Relaxed structures from a DFT study of these cases:
- bis(cyclopentadienyl)dimethylhafnium adsorbed on a full inhibitor layer of acetic acid (bound by AcOH + OH* → C2H3O2* + H2O; 3.4 per nm²), less one molecule per cell, on amorphous SiO2 with 4.1 OH per nm²
- the reaction O-H* + HfCp2Me2 → O-Hf(C5H5)2Me* + CH4 (HfCp2Me2 = bis(cyclopentadienyl)dimethylhafnium) at a full inhibitor layer of acetic acid (bound by AcOH + OH* → C2H3O2* + H2O; 3.4 per nm²), less one molecule per cell, on amorphous SiO2 with 4.1 OH per nm²
- the reaction [C2H3O2]* + HfCp2Me2 → Me* + [C2H3O2]Hf(C5H5)2Me (HfCp2Me2 = bis(cyclopentadienyl)dimethylhafnium) at a full inhibitor layer of acetic acid (bound by AcOH + OH* → C2H3O2* + H2O; 3.4 per nm²), less one molecule per cell, on amorphous SiO2 with 4.1 OH per nm²
- the reaction O-H* + HfCp2Me2 → O-Hf(C5H5)2Me* + CH4 (HfCp2Me2 = bis(cyclopentadienyl)dimethylhafnium) at a full inhibitor layer of acetic acid (bound by AcOH + OH* → C2H3O2* + H2O; 3.4 per nm²) on amorphous SiO2 with 4.1 OH per nm²
- the reaction [C2H3O2]* + HfCp2Me2 → Me* + [C2H3O2]Hf(C5H5)2Me (HfCp2Me2 = bis(cyclopentadienyl)dimethylhafnium) at a full inhibitor layer of acetic acid (bound by AcOH + OH* → C2H3O2* + H2O; 3.4 per nm²) on amorphous SiO2 with 4.1 OH per nm²
- bis(cyclopentadienyl)dimethylhafnium adsorbed on a full inhibitor layer of acetic acid (bound by AcOH + OH* → C2H3O2* + H2O; 3.4 per nm²) on amorphous SiO2 with 4.1 OH per nm²

They can include metastable forms and reference structures, such as a clean host or a free molecule. Learned potentials proposed many of the starting structures, and made any amorphous part.

A slab (C22H38HfO65Si29), relaxed in r2SCAN+rVV10 with the first 34 atoms held:
155
Lattice="12.0481 0 0 -0.1842 12.0409 0 0 0 30" pbc="T T F"
H 6.495 8.504 6
H 1.397 2.37 6.221
H 5.891 4.253 6.189
H 11.44 11.547 6.236
O 0.269 11.591 6.618
O 0.771 2.226 6.933
O 8.161 3.645 7.092
H 10.633 4.226 7.212
Si 6.606 3.958 7.436
Si 6.571 8.685 7.449
Si 0.771 0.764 7.654
O 7.192 10.182 7.744
H 2.94 4.14 7.884
Si 9.444 3.98 8.027
O 5.941 2.668 8.148
O 7.549 7.546 8.092
O 5.076 8.57 8.086
O 2.237 0.405 8.21
O 6.488 5.182 8.481
O 9.145 0.083 8.704
O 11.695 0.874 8.784
O 9.067 5.368 8.81
O 3.884 10.753 8.875
O 9.703 2.679 8.951
Si 7.654 6.183 8.968
Si 7.948 10.878 9.001
Si 3.326 0.06 9.346
Si 10.2 1.178 9.301
Si 4.285 9.267 9.312
O 8.806 9.659 9.647
O 2.968 8.441 9.835
O 6.863 11.426 10.101
O 5.329 9.28 10.562
O 2.308 11.819 10.685
Si 2.998 4.296 9.329
O 2.979 5.888 9.487
O 4.471 1.165 9.661
Si 5.351 2.523 9.655
O 4.372 3.752 9.986
O 1.793 3.56 10.126
O 7.303 6.461 10.518
Si 2.836 7.028 10.592
O 6.541 2.655 10.76
O 10.332 1.103 10.908
Si 9.205 9.474 11.214
O 1.406 6.807 11.326
O 10.696 9.984 11.483
O 11.742 3.281 11.561
O 4.133 7.038 11.586
Si 1.314 3.309 11.658
O 9.004 7.964 11.738
Si 7.109 11.481 11.712
O 9.047 3.175 11.772
Si 10.465 2.371 11.923
Si 4.971 8.405 11.921
Si 7.596 2.467 11.966
Si 7.664 7.08 11.958
Si 1.995 0.291 12.131
O 7.894 0.884 12.066
O 8.205 10.38 12.09
O 1.972 1.923 12.214
O 0.299 11.832 12.289
O 6.407 7.958 12.524
O 1.75 4.576 12.596
Si 1.208 6.102 12.79
Si 11.43 10.617 12.775
O 5.89 11.24 12.754
O 3.999 9.242 12.9
O 7.965 5.917 13.027
O 2.743 11.593 13.229
O 0.273 9.394 13.337
O 10.759 1.829 13.415
O 7.041 2.866 13.443
O 11.737 6.078 13.389
O 1.95 7.208 13.739
O 10.344 11.25 13.832
H 5.614 4.87 13.94
Si 3.346 10.284 13.963
H 5.058 6.494 14.294
Si 10.233 0.699 14.424
Si 1.148 8.491 14.358
Si 5.897 11.368 14.393
Si 8.53 5.706 14.524
O 9.18 4.236 14.62
C 5.179 5.495 14.722
O 6.122 0.873 14.797
O 8.701 1.079 14.752
Si 7.328 1.935 14.753
Si 11.263 6.53 14.89
O 9.677 6.818 14.86
O 2.291 9.486 14.914
H 4.208 5.108 15.023
O 7.153 10.479 14.976
O 4.524 10.758 14.95
O 0.94 0.098 15.308
O 1.527 4.832 15.433
O 0.045 7.849 15.371
H 9.376 3.905 15.527
O 7.373 5.967 15.653
H 9.574 9.732 15.755
O 10.937 0.764 15.923
C 6.085 5.582 15.907
O 11.476 5.346 16.025
O 7.162 2.815 16.121
C 0.133 0.3 16.182
C 0.584 4.651 16.163
C 7.711 10.623 16.221
H 8.354 8.596 16.283
H 5.174 8.349 16.52
C 8.757 9.591 16.468
H 3.15 7.008 16.574
O 5.749 5.397 17.044
O 7.395 11.509 16.97
O 9.148 3.208 17.078
C 7.972 2.939 17.199
H 11.648 3.088 17.206
H 1.402 3.049 17.289
C 0.514 3.677 17.288
C 2.693 7.084 17.549
C 5.387 8.78 17.486
H 1.799 9.124 17.536
H 9.119 9.669 17.489
H 4.016 10.532 17.542
C 0.353 0.044 17.638
H 1.231 12.001 17.847
H 11.728 11.138 17.888
C 4.764 9.931 18.034
C 1.974 8.196 18.058
H 11.935 0.816 18.247
H 0.453 4.236 18.224
H 6.931 7.413 18.316
C 6.332 8.305 18.424
H 6.925 1.696 18.522
C 7.255 2.738 18.481
H 6.368 3.373 18.494
H 3.203 5.127 18.459
C 2.695 6.076 18.536
H 7.905 2.965 19.321
C 5.336 10.168 19.302
C 1.522 7.863 19.355
Hf 4.046 8.001 19.437
C 6.296 9.162 19.546
H 5.55 5.605 19.628
C 1.976 6.559 19.654
H 0.966 8.505 20.02
H 5.067 10.963 19.981
C 5.124 6.278 20.38
H 6.872 9.043 20.45
H 1.841 6.043 20.593
H 4.456 5.684 21.012
H 5.953 6.628 21.005
H 2.906 9.948 21.233
C 3.467 9.014 21.354
H 4.363 9.257 21.934
H 2.846 8.35 21.965

A slab (C22H38HfO65Si29), relaxed in r2SCAN+rVV10 with the first 34 atoms held:
155
Lattice="12.0481 0 0 -0.1842 12.0409 0 0 0 30" pbc="T T F"
H 6.495 8.504 6
H 1.397 2.37 6.221
H 5.891 4.253 6.189
H 11.44 11.547 6.236
O 0.269 11.591 6.618
O 0.771 2.226 6.933
O 8.161 3.645 7.092
H 10.633 4.226 7.212
Si 6.606 3.958 7.436
Si 6.571 8.685 7.449
Si 0.771 0.764 7.654
O 7.192 10.182 7.744
H 2.94 4.14 7.884
Si 9.444 3.98 8.027
O 5.941 2.668 8.148
O 7.549 7.546 8.092
O 5.076 8.57 8.086
O 2.237 0.405 8.21
O 6.488 5.182 8.481
O 9.145 0.083 8.704
O 11.695 0.874 8.784
O 9.067 5.368 8.81
O 3.884 10.753 8.875
O 9.703 2.679 8.951
Si 7.654 6.183 8.968
Si 7.948 10.878 9.001
Si 3.326 0.06 9.346
Si 10.2 1.178 9.301
Si 4.285 9.267 9.312
O 8.806 9.659 9.647
O 2.968 8.441 9.835
O 6.863 11.426 10.101
O 5.329 9.28 10.562
O 2.308 11.819 10.685
Si 3.001 4.297 9.328
O 2.998 5.891 9.472
O 4.472 1.164 9.662
Si 5.352 2.522 9.655
O 4.37 3.748 9.989
O 1.792 3.575 10.133
O 7.313 6.458 10.521
Si 2.844 7.024 10.583
O 6.542 2.657 10.757
O 10.336 1.102 10.908
Si 9.207 9.482 11.215
O 1.411 6.784 11.307
O 10.694 10.001 11.489
O 11.743 3.278 11.573
O 4.136 7.036 11.583
Si 1.316 3.309 11.663
O 9.013 7.971 11.737
Si 7.108 11.485 11.71
O 9.049 3.177 11.77
Si 10.463 2.368 11.926
Si 4.977 8.401 11.92
Si 7.597 2.472 11.964
Si 7.675 7.083 11.959
Si 2 0.288 12.134
O 7.892 0.889 12.065
O 8.201 10.384 12.091
O 1.972 1.92 12.213
O 0.309 11.822 12.323
O 6.414 7.957 12.52
O 1.754 4.569 12.611
O 5.882 11.248 12.745
Si 1.221 6.101 12.781
Si 11.424 10.613 12.795
O 4.007 9.244 12.896
O 7.992 5.931 13.035
O 2.754 11.599 13.233
O 10.743 1.819 13.418
O 7.047 2.876 13.442
O 11.756 6.078 13.397
O 0.24 9.369 13.356
O 1.964 7.222 13.709
H 5.578 5.095 13.924
O 10.342 11.242 13.855
Si 3.353 10.283 13.959
Si 10.218 0.692 14.434
Si 1.159 8.487 14.353
Si 5.888 11.375 14.382
Si 8.556 5.724 14.533
H 5.051 6.669 14.5
O 9.2 4.251 14.626
O 8.676 1.052 14.744
Si 7.32 1.933 14.745
O 6.105 0.881 14.785
C 5.179 5.624 14.793
Si 11.293 6.521 14.901
O 9.713 6.829 14.875
O 2.291 9.491 14.899
O 7.149 10.48 14.953
O 4.526 10.754 14.954
H 4.218 5.205 15.081
O 0.102 7.82 15.404
O 0.907 0.064 15.473
H 9.385 3.915 15.534
O 1.594 4.951 15.474
O 7.408 5.998 15.66
H 9.382 9.504 15.782
O 10.89 0.812 15.934
C 6.139 5.564 15.936
O 11.506 5.325 16.028
O 7.182 2.798 16.119
C 0.64 4.674 16.161
C 7.592 10.561 16.241
C 0.078 0.379 16.29
H 8.11 8.531 16.498
C 8.6 9.507 16.543
H 4.748 8.27 16.772
O 7.188 11.401 17.005
H 11.717 3.06 17.118
O 9.154 3.222 17.09
O 5.871 5.22 17.052
H 3.376 10.527 17.056
C 7.988 2.91 17.199
H 1.474 2.997 17.153
C 0.592 3.63 17.218
H 3.336 5.902 17.336
H 1.133 9.106 17.445
H 9.013 9.665 17.535
C 0.232 0.323 17.773
C 5.106 8.409 17.8
H 5.588 9.392 17.837
H 5.86 7.64 17.993
C 2.876 10.377 17.998
H 1.282 0.353 18.052
H 11.694 11.406 18.111
H 0.566 4.117 18.196
C 1.705 9.612 18.207
H 11.703 1.108 18.256
H 0.981 6.725 18.341
C 3.104 6.054 18.378
H 7.013 1.565 18.476
C 7.282 2.625 18.472
H 6.358 3.204 18.498
C 1.869 6.488 18.908
C 3.296 10.88 19.246
H 7.919 2.859 19.32
H 5.035 5.583 19.357
Hf 3.49 8.344 19.354
H 4.19 11.458 19.423
C 4.002 5.874 19.456
C 1.39 9.668 19.591
H 0.546 9.196 20.07
C 2.378 10.448 20.231
C 2.005 6.579 20.318
C 3.323 6.189 20.652
H 1.235 6.876 21.014
H 5.32 9.725 20.999
C 4.826 8.754 21.109
H 5.608 7.988 21.167
H 2.441 10.65 21.289
H 3.741 6.163 21.646
H 4.323 8.763 22.083

A slab (C22H38HfO65Si29), relaxed in r2SCAN+rVV10 with the first 34 atoms held:
155
Lattice="12.0481 0 0 -0.1842 12.0409 0 0 0 30" pbc="T T F"
H 6.495 8.504 6
H 1.397 2.37 6.221
H 5.891 4.253 6.189
H 11.44 11.547 6.236
O 0.269 11.591 6.618
O 0.771 2.226 6.933
O 8.161 3.645 7.092
H 10.633 4.226 7.212
Si 6.606 3.958 7.436
Si 6.571 8.685 7.449
Si 0.771 0.764 7.654
O 7.192 10.182 7.744
H 2.94 4.14 7.884
Si 9.444 3.98 8.027
O 5.941 2.668 8.148
O 7.549 7.546 8.092
O 5.076 8.57 8.086
O 2.237 0.405 8.21
O 6.488 5.182 8.481
O 9.145 0.083 8.704
O 11.695 0.874 8.784
O 9.067 5.368 8.81
O 3.884 10.753 8.875
O 9.703 2.679 8.951
Si 7.654 6.183 8.968
Si 7.948 10.878 9.001
Si 3.326 0.06 9.346
Si 10.2 1.178 9.301
Si 4.285 9.267 9.312
O 8.806 9.659 9.647
O 2.968 8.441 9.835
O 6.863 11.426 10.101
O 5.329 9.28 10.562
O 2.308 11.819 10.685
Si 2.997 4.295 9.329
O 2.978 5.888 9.488
O 4.472 1.165 9.661
Si 5.351 2.523 9.656
O 4.371 3.752 9.987
O 1.79 3.558 10.123
O 7.304 6.461 10.518
Si 2.837 7.029 10.592
O 6.54 2.656 10.761
O 10.333 1.101 10.907
Si 9.204 9.476 11.215
O 1.409 6.81 11.329
O 10.692 9.989 11.488
O 11.742 3.281 11.567
O 4.134 7.039 11.586
Si 1.315 3.308 11.656
O 9.006 7.965 11.738
Si 7.108 11.482 11.711
O 9.048 3.176 11.767
Si 10.463 2.37 11.922
Si 4.972 8.405 11.922
Si 7.598 2.468 11.965
Si 7.666 7.08 11.957
Si 1.994 0.29 12.132
O 7.893 0.885 12.066
O 8.201 10.38 12.092
O 1.971 1.922 12.212
O 0.3 11.827 12.295
O 6.408 7.956 12.525
O 1.758 4.576 12.589
Si 1.219 6.101 12.792
Si 11.429 10.614 12.783
O 5.886 11.242 12.751
O 4.001 9.242 12.904
O 7.972 5.919 13.028
O 2.746 11.592 13.226
O 0.27 9.383 13.336
O 10.746 1.822 13.413
O 7.052 2.867 13.447
O 11.749 6.083 13.391
O 1.961 7.208 13.742
O 10.349 11.241 13.85
Si 3.347 10.286 13.964
H 5.559 4.835 14.061
Si 10.232 0.693 14.43
H 5.086 6.487 14.403
Si 1.156 8.493 14.356
Si 5.891 11.368 14.388
Si 8.555 5.719 14.518
O 9.201 4.25 14.622
O 6.117 0.874 14.79
O 8.693 1.054 14.755
Si 7.331 1.926 14.751
C 5.188 5.495 14.849
O 9.698 6.838 14.844
Si 11.279 6.533 14.892
O 2.291 9.491 14.915
O 7.138 10.465 14.971
O 4.52 10.762 14.954
H 4.221 5.144 15.205
O 0.945 0.178 15.297
O 1.519 4.831 15.411
O 0.072 7.844 15.386
H 9.384 3.915 15.531
O 7.414 5.996 15.656
H 9.387 9.48 15.821
O 10.932 0.802 15.924
O 11.484 5.36 16.039
C 6.167 5.552 15.975
O 7.188 2.802 16.12
C 0.155 0.41 16.179
C 0.604 4.687 16.186
C 7.612 10.563 16.252
H 8.084 8.509 16.471
C 8.582 9.476 16.559
H 4.687 8.275 16.663
H 2.616 6.986 16.772
O 7.271 11.446 16.996
O 9.166 3.216 17.083
O 5.924 5.288 17.122
C 8.004 2.895 17.198
H 1.441 3.121 17.342
H 11.691 3.273 17.44
C 0.594 3.801 17.379
H 3.874 10.661 17.545
C 0.417 0.269 17.64
C 4.932 8.71 17.621
H 8.973 9.601 17.565
H 1.485 0.228 17.833
C 2.402 6.765 17.807
H 11.829 11.374 17.977
C 4.502 9.971 18.087
H 11.99 1.07 18.204
H 0.527 7.899 18.187
H 0.68 4.433 18.269
H 6.993 1.541 18.44
H 4.087 5.423 18.363
C 7.31 2.587 18.472
H 6.414 3.206 18.539
C 1.292 7.228 18.547
H 6.188 7.138 18.581
C 5.723 8.111 18.636
C 3.177 5.926 18.651
H 1.51 10.188 18.887
H 7.969 2.762 19.317
C 5.034 10.161 19.382
Hf 3.407 8.224 19.552
C 5.795 9.021 19.717
C 1.382 6.688 19.85
C 1.926 9.875 19.849
C 2.538 5.878 19.911
H 4.868 11.02 20.013
H 2.367 10.764 20.311
H 1.083 9.551 20.469
H 6.319 8.859 20.646
H 0.706 6.89 20.666
H 2.889 5.344 20.781
C 3.868 7.905 21.719
H 4.641 7.149 21.902
H 4.225 8.837 22.17
H 2.976 7.589 22.269

A slab (C22H38HfO65Si29), relaxed in r2SCAN+rVV10 with the first 34 atoms held:
155
Lattice="12.0481 0 0 -0.1842 12.0409 0 0 0 30" pbc="T T F"
H 6.495 8.504 6
H 1.397 2.37 6.221
H 5.891 4.253 6.189
H 11.44 11.547 6.236
O 0.269 11.591 6.618
O 0.771 2.226 6.933
O 8.161 3.645 7.092
H 10.633 4.226 7.212
Si 6.606 3.958 7.436
Si 6.571 8.685 7.449
Si 0.771 0.764 7.654
O 7.192 10.182 7.744
H 2.94 4.14 7.884
Si 9.444 3.98 8.027
O 5.941 2.668 8.148
O 7.549 7.546 8.092
O 5.076 8.57 8.086
O 2.237 0.405 8.21
O 6.488 5.182 8.481
O 9.145 0.083 8.704
O 11.695 0.874 8.784
O 9.067 5.368 8.81
O 3.884 10.753 8.875
O 9.703 2.679 8.951
Si 7.654 6.183 8.968
Si 7.948 10.878 9.001
Si 3.326 0.06 9.346
Si 10.2 1.178 9.301
Si 4.285 9.267 9.312
O 8.806 9.659 9.647
O 2.968 8.441 9.835
O 6.863 11.426 10.101
O 5.329 9.28 10.562
O 2.308 11.819 10.685
Si 3.008 4.303 9.326
O 3.027 5.899 9.44
O 4.471 1.164 9.658
Si 5.349 2.52 9.651
O 4.372 3.747 9.989
O 1.799 3.615 10.157
O 7.349 6.404 10.553
Si 2.857 7.019 10.559
O 6.536 2.655 10.754
O 10.316 1.087 10.909
O 1.403 6.784 11.242
Si 9.203 9.464 11.219
O 11.741 3.26 11.543
O 10.69 9.983 11.504
O 4.128 7.026 11.577
O 9.049 3.189 11.7
Si 1.308 3.315 11.674
Si 7.107 11.471 11.707
O 8.988 7.959 11.75
Si 10.451 2.371 11.898
Si 7.605 2.488 11.944
Si 4.957 8.405 11.914
Si 7.657 7.058 12.005
Si 1.983 0.289 12.132
O 7.84 0.893 12.109
O 8.228 10.403 12.086
O 1.977 1.928 12.213
O 0.282 11.842 12.284
O 6.391 7.97 12.495
O 1.688 4.588 12.645
Si 1.156 6.135 12.707
O 5.872 11.134 12.693
Si 11.393 10.65 12.8
O 3.953 9.222 12.88
O 7.902 6.017 13.227
O 2.728 11.583 13.225
O 11.683 6.165 13.275
O 10.66 1.89 13.418
O 7.144 2.961 13.433
O 0.218 9.421 13.39
O 1.911 7.199 13.694
O 10.309 11.316 13.839
Si 3.33 10.27 13.956
Si 5.873 11.337 14.321
Si 1.126 8.495 14.353
Si 10.197 0.755 14.456
O 6.055 0.885 14.525
H 5.492 5.945 14.548
Si 7.26 1.921 14.676
H 4.5 3.092 14.799
Si 8.207 6.354 14.817
Si 11.243 6.537 14.814
O 9.716 6.952 14.824
H 4.244 7.189 14.753
O 8.666 1.15 14.855
O 2.281 9.467 14.903
O 4.52 10.741 14.922
O 7.201 10.611 14.959
O 0.951 0.325 15.202
C 5.06 6.66 15.249
O 7.286 7.658 15.24
O 0.09 7.784 15.381
O 11.515 5.21 15.731
C 6.044 7.677 15.768
O 10.948 0.883 15.914
C 4.508 2.964 15.884
O 8.017 5.212 15.894
O 6.933 2.755 16.049
C 0.218 0.608 16.116
H 4.334 1.903 16.071
H 4.636 6.133 16.104
H 9.017 9.381 16.144
O 0.783 3.489 16.217
H 3.719 3.56 16.335
C 0.589 4.67 16.298
H 2.091 6.171 16.281
C 7.466 10.859 16.283
C 5.827 3.366 16.443
O 5.753 8.5 16.595
H 10.259 3.162 16.844
C 8.714 10.215 16.769
H 9.498 10.977 16.771
O 6.764 11.6 16.924
C 1.486 5.633 17.016
O 5.938 4.239 17.293
H 9.894 7.051 17.328
C 0.581 0.662 17.558
H 0.916 6.382 17.563
H 1.658 0.599 17.675
H 2.144 5.085 17.684
C 9.847 3.336 17.826
H 8.328 7.7 17.81
H 8.569 9.897 17.799
H 0.19 1.575 18.005
H 8.225 1.81 17.978
Hf 8.024 4.976 17.962
C 9.079 6.937 18.049
H -0.077 11.86 18.069
C 8.766 2.635 18.417
H 11.066 5.041 18.597
H 6.028 6.527 18.603
C 10.275 4.325 18.746
H 2.436 2.984 18.798
H 9.481 7.171 19.036
C 6.467 5.94 19.417
H 5.082 4.159 19.519
C 8.531 3.191 19.697
C 2.083 3.263 19.79
H 0.999 3.361 19.771
C 9.457 4.235 19.899
C 5.753 4.833 20.027
H 2.535 4.207 20.092
H 7.757 2.897 20.387
H 7.75 7.498 20.402
H 2.366 2.491 20.503
C 7.169 6.593 20.497
H 9.497 4.878 20.764
C 6.079 4.795 21.368
C 6.952 5.879 21.658
H 5.744 4.051 22.079
H 7.381 6.099 22.626

A slab (C21H34HfO65Si29), relaxed in r2SCAN+rVV10 with the first 34 atoms held:
150
Lattice="12.0481 0 0 -0.1842 12.0409 0 0 0 30" pbc="T T F"
H 6.495 8.504 6
H 1.397 2.37 6.221
H 5.891 4.253 6.189
H 11.44 11.547 6.236
O 0.269 11.591 6.618
O 0.771 2.226 6.933
O 8.161 3.645 7.092
H 10.633 4.226 7.212
Si 6.606 3.958 7.436
Si 6.571 8.685 7.449
Si 0.771 0.764 7.654
O 7.192 10.182 7.744
H 2.94 4.14 7.884
Si 9.444 3.98 8.027
O 5.941 2.668 8.148
O 7.549 7.546 8.092
O 5.076 8.57 8.086
O 2.237 0.405 8.21
O 6.488 5.182 8.481
O 9.145 0.083 8.704
O 11.695 0.874 8.784
O 9.067 5.368 8.81
O 3.884 10.753 8.875
O 9.703 2.679 8.951
Si 7.654 6.183 8.968
Si 7.948 10.878 9.001
Si 3.326 0.06 9.346
Si 10.2 1.178 9.301
Si 4.285 9.267 9.312
O 8.806 9.659 9.647
O 2.968 8.441 9.835
O 6.863 11.426 10.101
O 5.329 9.28 10.562
O 2.308 11.819 10.685
Si 3.008 4.302 9.326
O 3.025 5.898 9.442
O 4.471 1.164 9.659
Si 5.348 2.52 9.651
O 4.371 3.747 9.989
O 1.8 3.614 10.157
O 7.348 6.403 10.553
Si 2.857 7.019 10.56
O 6.536 2.655 10.753
O 10.317 1.086 10.909
O 1.403 6.785 11.244
Si 9.203 9.465 11.22
O 11.741 3.261 11.544
O 10.69 9.981 11.508
O 4.128 7.026 11.577
O 9.051 3.189 11.699
Si 1.308 3.315 11.675
Si 7.108 11.472 11.706
O 8.987 7.959 11.75
Si 10.451 2.371 11.898
Si 7.606 2.489 11.942
Si 4.957 8.405 11.914
Si 7.656 7.059 12.005
Si 1.982 0.288 12.132
O 7.841 0.894 12.108
O 8.228 10.403 12.087
O 1.975 1.927 12.215
O 0.282 11.839 12.287
O 6.391 7.97 12.496
O 1.69 4.588 12.645
Si 1.158 6.135 12.708
O 5.872 11.136 12.692
Si 11.393 10.648 12.805
O 3.954 9.223 12.88
O 7.901 6.019 13.228
O 2.727 11.583 13.226
O 11.684 6.166 13.277
O 10.661 1.89 13.418
O 7.144 2.964 13.429
O 0.215 9.418 13.397
O 1.914 7.198 13.695
O 10.309 11.316 13.844
Si 3.33 10.27 13.956
Si 5.873 11.34 14.32
Si 1.129 8.492 14.356
Si 10.197 0.756 14.457
O 6.055 0.888 14.523
H 5.492 5.941 14.56
Si 7.26 1.924 14.673
H 4.496 3.114 14.805
Si 8.209 6.359 14.816
Si 11.241 6.54 14.813
O 9.716 6.964 14.818
H 4.245 7.187 14.758
O 8.665 1.152 14.854
O 2.283 9.467 14.904
O 4.521 10.743 14.922
O 7.201 10.613 14.958
O 0.948 0.316 15.211
O 7.286 7.66 15.242
C 5.061 6.66 15.258
O 0.096 7.778 15.387
O 11.497 5.211 15.731
C 6.044 7.678 15.773
O 10.946 0.889 15.916
C 4.51 2.969 15.888
O 8.024 5.215 15.892
O 6.934 2.762 16.043
C 0.215 0.613 16.122
H 4.343 1.904 16.058
H 4.635 6.137 16.115
H 9.015 9.385 16.146
O 0.769 3.484 16.182
C 0.561 4.66 16.302
C 7.463 10.862 16.281
C 5.83 3.368 16.447
H 3.72 3.553 16.351
H 2.076 6.145 16.383
O 5.755 8.502 16.599
C 8.709 10.217 16.771
H 9.493 10.98 16.779
H 10.285 3.16 16.879
O 6.759 11.604 16.92
C 1.431 5.601 17.079
O 5.943 4.236 17.302
H 9.953 7.007 17.328
C 0.58 0.684 17.563
H 0.844 6.348 17.612
H 1.657 0.615 17.677
H 2.056 5.034 17.764
H 8.397 7.695 17.783
H 8.559 9.898 17.8
H 8.218 1.805 17.942
C 9.847 3.327 17.85
H 0.193 1.604 17.999
Hf 8.034 4.98 17.96
C 9.128 6.92 18.041
H -0.083 11.892 18.085
C 8.749 2.623 18.404
H 6.041 6.553 18.571
H 11.056 5.013 18.68
C 10.254 4.302 18.794
H 9.525 7.161 19.029
C 6.484 5.981 19.395
H 5.093 4.211 19.541
C 8.479 3.166 19.681
C 9.403 4.204 19.923
C 5.771 4.891 20.032
H 7.688 2.863 20.347
H 7.768 7.562 20.339
C 7.19 6.659 20.457
H 9.421 4.837 20.795
C 6.101 4.883 21.373
C 6.975 5.972 21.635
H 5.764 4.158 22.102
H 7.406 6.217 22.596

A slab (C10H22O65Si29), relaxed in r2SCAN+rVV10 with the first 34 atoms held:
126
Lattice="12.0481 0 0 -0.1842 12.0409 0 0 0 27.5" pbc="T T F"
H 6.495 8.504 6
H 1.397 2.37 6.221
H 5.891 4.253 6.189
H 11.44 11.547 6.235
O 0.269 11.591 6.618
O 0.771 2.226 6.933
O 8.161 3.645 7.092
H 10.633 4.226 7.212
Si 6.606 3.958 7.436
Si 6.571 8.685 7.449
Si 0.771 0.764 7.654
O 7.192 10.182 7.743
H 2.94 4.14 7.884
Si 9.444 3.98 8.027
O 5.941 2.668 8.148
O 7.549 7.546 8.092
O 5.076 8.57 8.086
O 2.237 0.405 8.21
O 6.488 5.182 8.481
O 9.145 0.083 8.704
O 11.695 0.874 8.784
O 9.067 5.368 8.81
O 3.884 10.753 8.875
O 9.703 2.679 8.951
Si 7.654 6.183 8.968
Si 7.948 10.878 9
Si 3.326 0.06 9.347
Si 10.2 1.178 9.301
Si 4.285 9.267 9.312
O 8.806 9.659 9.647
O 2.968 8.441 9.835
O 6.863 11.426 10.101
O 5.329 9.28 10.562
O 2.308 11.819 10.685
Si 3.006 4.296 9.329
O 2.999 5.891 9.47
O 4.471 1.165 9.659
Si 5.355 2.518 9.656
O 4.375 3.748 9.989
O 1.798 3.586 10.148
O 7.306 6.456 10.518
Si 2.847 7.024 10.578
O 6.541 2.642 10.762
O 10.341 1.104 10.906
Si 9.199 9.478 11.217
O 1.405 6.787 11.295
O 10.681 10.002 11.501
O 11.742 3.283 11.571
O 4.133 7.033 11.582
Si 1.313 3.304 11.67
O 9.013 7.963 11.73
Si 7.104 11.481 11.712
O 9.045 3.177 11.757
Si 10.459 2.371 11.923
Si 4.979 8.399 11.921
Si 7.601 2.458 11.966
Si 7.677 7.075 11.956
Si 1.999 0.28 12.139
O 7.909 0.877 12.068
O 8.185 10.368 12.093
O 1.968 1.916 12.22
O 0.311 11.803 12.307
O 6.412 7.944 12.52
O 1.744 4.569 12.635
O 5.872 11.257 12.742
Si 1.196 6.107 12.758
Si 11.414 10.616 12.804
O 4.005 9.228 12.904
O 8.003 5.919 13.023
O 2.762 11.583 13.222
O 10.732 1.831 13.414
O 7.052 2.857 13.443
O 11.756 6.049 13.415
O 0.215 9.359 13.372
O 1.945 7.193 13.725
H 5.776 4.978 13.814
O 10.348 11.262 13.87
Si 3.355 10.274 13.966
H 4.886 6.417 14.307
Si 1.14 8.48 14.365
Si 5.89 11.369 14.383
Si 10.235 0.716 14.456
Si 8.556 5.701 14.525
O 9.19 4.227 14.619
C 5.236 5.436 14.639
O 6.123 0.871 14.797
O 8.694 1.071 14.795
Si 7.326 1.938 14.766
H 4.369 4.837 14.903
Si 11.292 6.481 14.932
O 9.714 6.8 14.873
O 2.277 9.486 14.895
O 7.163 10.468 14.92
O 4.531 10.743 14.956
O 0.987 0.439 15.196
H 1.873 4.297 15.205
O 0.103 7.788 15.414
H 9.39 3.889 15.526
O 7.389 5.984 15.637
H 9.421 9.566 15.718
O 10.961 0.854 15.931
C 6.087 5.63 15.856
O 11.504 5.292 16.025
H 2.077 5.874 15.967
C 0.241 0.657 16.121
O 7.124 2.834 16.117
C 1.833 4.829 16.16
C 7.588 10.527 16.219
H 8.226 8.525 16.46
C 8.658 9.528 16.496
C 0.46 4.692 16.738
H 2.564 4.404 16.842
O 5.683 5.553 16.982
O 7.119 11.306 17.007
O 9.119 3.233 17.063
C 7.938 3.011 17.193
H 9.086 9.705 17.478
C 0.625 0.748 17.557
H 1.694 0.597 17.665
O 0.189 4.079 17.728
H 0.33 1.724 17.946
H -0.109 12.035 18.124
C 7.204 2.933 18.48
H 6.405 3.677 18.465
H 6.741 1.948 18.563
H 7.882 3.113 19.307
